Relaxed structures from a DFT study of interstitial H near the interface of SiO2 on Si(111)

They can include metastable forms and reference structures, such as a clean host or a free molecule. Learned potentials proposed many of the starting structures, and made any amorphous part.

A periodic cell (H13O170Si364, charge -1), relaxed in HSE06:
547
Lattice="11.5491 13.3358 0 -11.5491 13.3358 0 -0.2515 0.7446 30.4363" pbc="T T T"
Si 5.827 10.451 0.386
Si -1.993 3.629 0.559
Si -1.987 16.948 0.57
Si -0.114 0.277 0.712
Si 0.049 6.913 0.737
Si 3.788 6.994 0.743
Si -5.934 10.337 0.71
Si -1.94 10.259 0.69
Si 1.909 10.252 0.735
Si -3.927 13.546 0.667
Si -0.08 13.608 0.709
Si 7.625 13.576 0.675
Si 0.027 20.255 0.746
Si -1.99 23.555 0.728
Si 1.972 3.467 0.751
Si -7.765 13.73 0.803
Si 3.807 13.722 0.793
Si 1.966 16.792 0.769
Si -5.862 16.947 0.849
Si 3.762 20.267 0.751
Si 1.856 23.611 0.755
Si -3.926 6.858 0.867
Si 5.692 16.936 0.852
Si -3.918 20.203 0.912
Si -0.075 2.51 1.442
Si -3.943 9.174 1.361
Si 3.912 9.238 1.439
Si 1.879 12.502 1.435
Si -3.889 15.804 1.411
Si 7.675 15.82 1.426
Si 1.935 5.743 1.471
Si -1.918 5.814 1.476
Si -7.785 9.154 1.534
Si -0.022 9.15 1.495
Si 7.572 9.157 1.464
Si -9.694 12.524 1.451
Si -5.865 12.529 1.517
Si -1.99 12.475 1.481
Si 5.707 12.51 1.48
Si 9.539 12.458 1.48
Si -0.074 15.832 1.456
Si -1.924 19.132 1.492
Si 1.897 19.063 1.489
Si -0.052 22.483 1.526
Si -5.882 19.163 1.606
Si 5.67 19.155 1.599
Si -7.716 15.843 1.765
Si 3.835 15.832 1.766
Si -0.07 2.494 3.82
Si -1.953 5.8 3.834
Si 1.887 5.781 3.837
Si -0.052 9.135 3.841
Si 3.812 9.149 3.794
Si 7.645 9.119 3.822
Si -3.917 9.157 3.761
Si -9.697 12.497 3.823
Si -1.987 12.477 3.836
Si 1.869 12.488 3.808
Si 5.702 12.478 3.834
Si 9.549 12.471 3.835
Si -3.89 15.807 3.798
Si -0.062 15.821 3.831
Si 7.658 15.809 3.806
Si -1.947 19.13 3.85
Si -7.762 9.148 3.878
Si -5.849 12.497 3.869
Si 1.88 19.108 3.854
Si -5.857 19.157 3.932
Si 5.693 19.156 3.927
Si -0.059 22.47 3.87
Si -7.75 15.823 4.053
Si 3.807 15.815 4.053
Si -3.895 4.698 4.607
Si -0.043 4.699 4.64
Si -1.995 8.039 4.593
Si 1.892 8.026 4.589
Si -5.821 8.059 4.639
Si 7.628 11.346 4.611
Si -7.779 11.382 4.638
Si -3.915 11.363 4.606
Si -0.053 11.369 4.604
Si 3.781 11.361 4.62
Si -1.98 14.7 4.618
Si 9.569 14.697 4.614
Si -3.897 18.032 4.607
Si 1.866 21.346 4.626
Si -1.986 21.359 4.639
Si -0.066 24.707 4.618
Si 3.785 4.721 4.732
Si 5.715 8.056 4.654
Si -9.716 14.699 4.663
Si -5.795 14.703 4.678
Si 1.842 14.687 4.662
Si 5.759 14.68 4.668
Si -0.046 18.023 4.656
Si 3.787 18.05 4.731
Si 1.87 8.027 6.947
Si -3.9 4.707 6.964
Si -0.055 4.704 6.989
Si -1.994 8.037 6.964
Si 5.713 8.047 7.001
Si -5.826 8.052 6.993
Si -7.774 11.376 6.997
Si -3.91 11.36 6.968
Si -0.065 11.369 6.962
Si 3.781 11.37 6.981
Si 7.636 11.36 6.969
Si -9.712 14.695 7.019
Si -5.814 14.697 7.02
Si -1.987 14.701 6.978
Si 1.844 14.689 7.017
Si 5.737 14.69 7.012
Si 9.561 14.701 6.975
Si -3.9 18.039 6.965
Si -0.052 18.033 7.003
Si -1.983 21.362 6.997
Si 1.866 21.358 6.978
Si -0.071 24.706 6.974
Si 3.784 4.713 7.056
Si 3.788 18.046 7.055
Si -0.056 6.934 7.749
Si 1.851 10.245 7.744
Si -0.085 0.244 7.792
Si -1.985 3.592 7.75
Si 1.855 3.588 7.792
Si -3.911 6.927 7.773
Si 3.787 6.941 7.785
Si -5.838 10.272 7.774
Si -1.984 10.258 7.761
Si 5.711 10.269 7.777
Si -7.763 13.6 7.786
Si -3.898 13.575 7.774
Si -0.081 13.577 7.787
Si 3.791 13.59 7.782
Si 7.652 13.573 7.776
Si -5.816 16.931 7.765
Si -1.987 16.926 7.758
Si 1.86 16.917 7.793
Si 5.735 16.925 7.761
Si -3.916 20.259 7.778
Si -0.054 20.258 7.779
Si 3.796 20.276 7.782
Si -1.988 23.592 7.77
Si 1.846 23.583 7.754
Si -1.991 3.598 10.097
Si 1.854 3.593 10.136
Si -3.918 6.93 10.137
Si -0.054 6.933 10.11
Si 3.783 6.929 10.127
Si 1.837 10.239 10.098
Si -5.84 10.269 10.129
Si -1.987 10.262 10.127
Si 5.709 10.268 10.131
Si -3.911 13.576 10.123
Si -0.091 13.577 10.142
Si 3.784 13.595 10.147
Si 7.637 13.576 10.124
Si 11.456 13.579 10.147
Si -5.813 16.93 10.107
Si -1.99 16.934 10.104
Si 1.859 16.924 10.136
Si 5.738 16.927 10.104
Si -3.921 20.264 10.14
Si -0.05 20.263 10.131
Si 3.79 20.265 10.125
Si -1.989 23.599 10.134
Si 1.836 23.576 10.106
Si -7.768 13.6 10.15
Si -0.084 2.481 10.888
Si -1.976 5.824 10.879
Si 1.867 5.816 10.916
Si -0.079 9.139 10.94
Si -7.776 9.155 10.879
Si -3.909 9.162 10.913
Si 3.772 9.155 10.88
Si -9.705 12.458 10.883
Si -5.837 12.485 10.931
Si 1.846 12.455 10.88
Si 5.713 12.482 10.936
Si -7.744 15.85 10.888
Si -3.896 15.799 10.886
Si -0.081 15.814 10.886
Si 3.81 15.845 10.888
Si 7.654 15.799 10.885
Si -5.851 19.14 10.914
Si 1.875 19.147 10.918
Si 5.702 19.138 10.91
Si -1.979 19.161 10.888
Si -3.911 22.496 10.918
Si -0.081 22.474 10.947
Si -2.014 12.473 10.958
Si 9.533 12.474 10.962
Si -0.082 2.484 13.227
Si -1.965 5.827 13.224
Si 3.762 9.152 13.217
Si -9.718 12.443 13.226
Si 1.831 12.441 13.224
Si -3.886 15.796 13.231
Si -0.079 15.819 13.225
Si 7.664 15.796 13.232
Si -7.732 15.879 13.233
Si 3.82 15.875 13.233
Si -1.968 19.168 13.232
Si 3.763 22.488 13.216
Si 1.876 5.816 13.275
Si -0.098 9.13 13.316
Si -3.911 9.167 13.272
Si -5.846 12.488 13.294
Si -2.045 12.484 13.33
Si 5.704 12.486 13.3
Si 9.503 12.485 13.333
Si -5.862 19.13 13.271
Si 1.881 19.149 13.274
Si 5.689 19.128 13.268
Si -3.91 22.501 13.278
Si -0.1 22.466 13.322
Si -9.661 14.706 13.835
Si 1.89 14.704 13.835
Si -3.884 4.694 13.93
Si -5.853 8.042 13.942
Si 5.695 8.043 13.946
Si -3.885 18.03 13.933
Si -0.053 4.7 14.022
Si -7.781 11.358 14.02
Si 3.766 11.356 14.024
Si -5.832 14.74 14.018
Si 5.72 14.738 14.023
Si -0.054 18.038 14.014
Si 1.867 21.369 14.048
Si -2.036 8.007 14.117
Si 1.867 8.036 14.054
Si -0.118 11.369 14.063
Si -1.974 14.721 14.107
Si 9.574 14.722 14.113
Si -2.037 21.349 14.134
Si -0.118 24.707 14.062
Si -3.962 11.356 14.177
Si 7.589 11.354 14.182
Si -7.78 18.064 14.183
Si 3.772 18.061 14.183
Si -9.624 14.684 16.116
Si 1.925 14.682 16.117
Si -3.864 17.997 16.245
Si 7.683 17.994 16.243
Si -5.864 8.042 16.257
Si 5.687 8.043 16.261
Si -0.024 4.711 16.368
Si 1.874 8.041 16.408
Si -7.819 11.346 16.364
Si 3.728 11.343 16.369
Si -0.185 11.361 16.42
Si 5.713 14.75 16.365
Si -5.84 14.753 16.36
Si -0.029 18.053 16.357
Si 1.873 21.374 16.399
Si -0.183 24.702 16.416
Si -2.081 7.94 16.507
Si -1.947 14.747 16.496
Si 9.601 14.745 16.503
Si -2.079 21.287 16.531
Si -4.016 11.339 16.593
Si 7.538 11.334 16.599
Si -7.784 18.075 16.628
Si 3.764 18.071 16.627
Si -7.754 13.586 17.022
Si 3.797 13.584 17.022
Si 1.814 3.45 17.15
Si 1.755 10.279 17.103
Si -11.482 13.626 17.056
Si 0.065 13.623 17.051
Si 1.801 16.792 17.139
Si 1.757 23.613 17.084
Si -1.94 3.682 17.229
Si -4.108 6.789 17.151
Si -0.046 6.928 17.162
Si 7.609 13.643 17.167
Si -3.942 13.652 17.16
Si -5.755 16.984 17.155
Si -1.938 17.017 17.228
Si 5.792 16.981 17.157
Si -4.105 20.128 17.155
Si -0.044 20.264 17.166
Si 3.849 7.058 17.309
Si -6 10.157 17.266
Si -2.079 10.159 17.276
Si 5.551 10.158 17.27
Si 3.846 20.392 17.302
Si -2.067 23.51 17.304
H -7.808 13.623 18.501
H 3.745 13.614 18.501
O -11.003 13.793 18.634
O 0.542 13.797 18.63
O 1.53 2.989 18.726
O -4.646 6.471 18.703
O 1.631 10.319 18.735
O 1.48 16.348 18.712
O -4.644 19.805 18.705
O 1.634 23.647 18.715
O -4.121 13.888 18.783
O 7.429 13.856 18.791
O -5.42 17.22 18.763
O 6.128 17.223 18.764
O -1.83 3.919 18.866
O 4.136 7.455 18.911
O -6.312 9.854 18.879
O -2.053 9.92 18.918
O 5.241 9.857 18.883
O -1.824 17.249 18.865
O 4.129 20.788 18.904
O -2.009 23.322 18.953
Si 0.162 6.826 19.491
Si -10.351 14.964 19.543
Si 1.186 14.979 19.53
Si 0.166 20.162 19.497
Si -4.992 18.513 19.65
Si 6.551 18.518 19.65
Si -7.022 8.737 19.847
H 1.201 5.84 19.865
Si 4.539 8.739 19.854
H 1.214 19.188 19.877
O -1.299 6.28 20.032
O -3.594 11.68 20.035
O -1.291 19.606 20.036
O 0.606 8.283 20.102
O 7.962 11.685 20.121
Si -3.533 13.284 20.142
O 0.595 21.627 20.101
Si 1.602 22.906 20.139
Si -2.034 4.832 20.199
Si 1.609 9.565 20.155
Si 8.022 13.292 20.165
O 2.557 14.481 20.221
Si -2.028 18.159 20.201
Si -2.684 10.381 20.329
O -2.023 13.789 20.35
O 9.538 13.792 20.346
O -9.014 14.422 20.269
Si -2.654 23.73 20.377
O -3.625 4.919 20.457
O 3.14 9.206 20.517
O -3.619 18.248 20.454
O 3.13 22.54 20.508
O 0.126 1.902 20.713
O 0.129 15.221 20.719
O -6.234 18.713 20.681
O 5.307 18.717 20.68
O -3.596 9.262 21.039
O -3.555 22.568 21.035
O -6.039 8.508 21.136
O 5.533 8.511 21.135
O 1.1 10.631 21.246
O 1.104 23.995 21.21
O -1.517 10.731 21.356
O -4.373 13.773 21.394
O 7.197 13.852 21.397
Si -0.917 14.22 21.437
Si 10.635 14.234 21.435
O -1.504 24.063 21.438
O -1.417 4.163 21.511
O -1.417 17.488 21.516
O -6.795 14.709 21.553
O 4.761 14.744 21.55
Si -8.391 14.788 21.704
Si 3.163 14.833 21.667
O -0.175 12.884 21.944
O -0.162 26.241 21.948
Si -4.858 9.174 22.048
Si 6.729 9.159 22.044
Si -0.161 11.272 22.005
Si -0.124 24.63 22.022
O -8.836 16.286 22.136
O 2.719 16.329 22.111
Si -6.359 18.845 22.291
Si 5.183 18.855 22.29
Si -5.522 14.209 22.395
Si 6.024 14.229 22.399
O 1.389 6.811 22.579
O -5.267 10.633 22.616
O 6.367 10.632 22.601
O -1.536 15.114 22.643
O 10.014 15.126 22.641
O 1.382 20.179 22.606
O -4.921 6.109 22.678
O -4.913 19.423 22.689
O 3.94 6.44 22.769
O 2.597 13.801 22.783
O 3.931 19.78 22.774
Si -1.123 3.354 22.861
O -8.919 13.77 22.854
Si -1.121 16.677 22.865
H 0.609 7.222 22.95
H 0.612 20.603 22.985
O -6.433 17.44 23.084
O 5.123 17.452 23.087
O 0.418 3.439 23.233
O 0.422 16.759 23.232
O -5.964 12.992 23.328
O 5.587 12.971 23.274
O -4.935 15.354 23.35
O -4.445 8.417 23.437
O 6.582 15.346 23.405
O -4.43 21.73 23.437
Si 1.979 3.385 23.518
O -0.13 10.783 23.529
Si 1.986 16.731 23.505
O 0.018 24.167 23.546
Si 2.546 6.337 23.61
Si 2.541 19.686 23.626
Si -5.523 11.569 23.905
Si 6.033 11.559 23.877
Si -4.524 6.907 24.008
Si -4.517 20.225 24.018
O -1.863 4.03 24.108
O 2.446 4.801 24.064
Si -5.55 16.603 24.143
O -1.858 17.348 24.118
O 2.429 18.149 24.07
Si 5.991 16.624 24.167
Si -9.299 14.039 24.415
Si 2.244 14.042 24.353
O -3.125 6.342 24.62
O 0.725 13.622 24.645
O 2.356 15.626 24.622
O -3.121 19.656 24.636
O 2.235 10.881 24.726
O 4.77 11.003 24.7
O -10.812 13.587 24.689
O -9.226 15.629 24.656
O -6.753 11.059 24.811
O -4.323 17.389 24.804
O 7.229 17.409 24.814
Si 0.67 10.559 24.903
O -4.228 11.736 24.875
O 7.262 11.749 24.92
H -1.701 13.101 24.911
H 9.831 13.129 24.892
O 2.341 7.134 25.01
O 2.348 20.478 25.035
Si 0.695 23.919 24.979
O 2.272 24.229 24.999
Si -2.899 4.78 25.063
Si -2.902 18.091 25.07
O -5.734 19.97 25.072
O 5.805 19.984 25.058
O 0.568 9.011 25.295
O 3.288 13.212 25.253
O 0.57 22.356 25.303
Si 3.473 11.614 25.438
O -8.254 13.257 25.363
O -6.513 16.148 25.355
O 5.022 16.218 25.389
Si -8.018 11.675 25.607
Si -0.431 13.062 25.632
Si -0.467 26.405 25.643
O 0.031 11.545 26.009
O -0.055 24.878 26.039
Si 1.437 7.914 26.098
Si 1.444 21.27 26.116
Si -4.014 11.968 26.467
Si 7.424 12.004 26.519
O -2.417 4.693 26.602
O -2.446 17.977 26.615
Si -5.831 19.584 26.649
Si 5.73 19.638 26.644
O 0.293 7.115 26.947
O -2.612 11.292 26.914
O -4.029 13.533 26.855
O 7.462 13.579 26.86
Si -6.469 16.558 26.92
O 3.581 11.345 27.017
O 8.82 11.327 26.984
O -0.549 13.943 26.966
O 10.958 13.966 26.965
Si 5.08 16.628 26.951
O -5.775 18.016 27.01
O 5.794 18.08 27.039
O 0.308 20.478 26.978
O -4.518 7.066 27.174
O 2.426 8.537 27.21
O -7.787 11.473 27.197
O -4.527 20.302 27.223
O 2.443 21.921 27.212
O 4.336 6.765 27.262
O -5.191 11.252 27.274
O 6.185 11.376 27.309
O 4.354 20.163 27.265
O -7.924 16.618 27.586
O 3.624 16.696 27.615
O -5.636 15.444 27.725
O 8.471 15.795 27.706
O -0.614 3.15 27.807
O -0.929 9.367 27.798
O 5.903 15.515 27.761
O -3.072 15.749 27.798
O -0.614 16.468 27.79
O -0.992 22.711 27.759
Si -2.121 3.728 27.875
O 4.864 9.221 27.895
Si 4.812 10.839 27.942
O 1.583 15.125 27.939
Si -2.121 17.034 27.895
Si 3.755 8.065 28.008
O -6.687 9.245 28.038
Si -6.539 10.846 28.022
Si -4.245 14.682 27.969
Si 7.297 14.744 27.963
O -9.988 15.099 27.954
Si 3.743 21.428 28.038
Si -0.037 1.658 28.063
O -2.097 7.057 28.13
Si -0.655 7.782 28.087
Si -2.236 10.275 28.112
Si -0.011 14.988 28.056
O -2.104 20.386 28.143
Si -0.68 21.144 28.09
Si -2.308 23.599 28.122
O -3.543 22.558 28.239
Si -3.589 7.643 28.324
O -3.482 9.251 28.288
Si -3.608 20.952 28.341
Si -8.857 15.959 28.715
Si 2.697 15.989 28.722
O -2.33 4.413 29.332
O -2.306 17.742 29.343
O -0.472 1.085 29.505
O 0.016 7.613 29.535
O 3.44 7.695 29.532
O -2.061 11.105 29.479
O 4.552 11.288 29.453
O -6.47 11.356 29.54
O -4.224 14.082 29.463
O 7.378 14.199 29.467
O -0.442 14.423 29.502
O -0.008 21.012 29.545
O 3.389 21.017 29.544
O -2.073 24.353 29.519
O 2.009 3.813 29.595
O -8.032 14.906 29.638
O 3.526 14.936 29.636
O 1.986 17.159 29.608
O -4.288 7.232 29.7
H 1.582 10.98 29.683
O -4.276 20.581 29.741
H 1.616 24.308 29.7
H -6.271 17.7 29.804
H 5.287 17.701 29.808
H 6.772 11.583 29.949
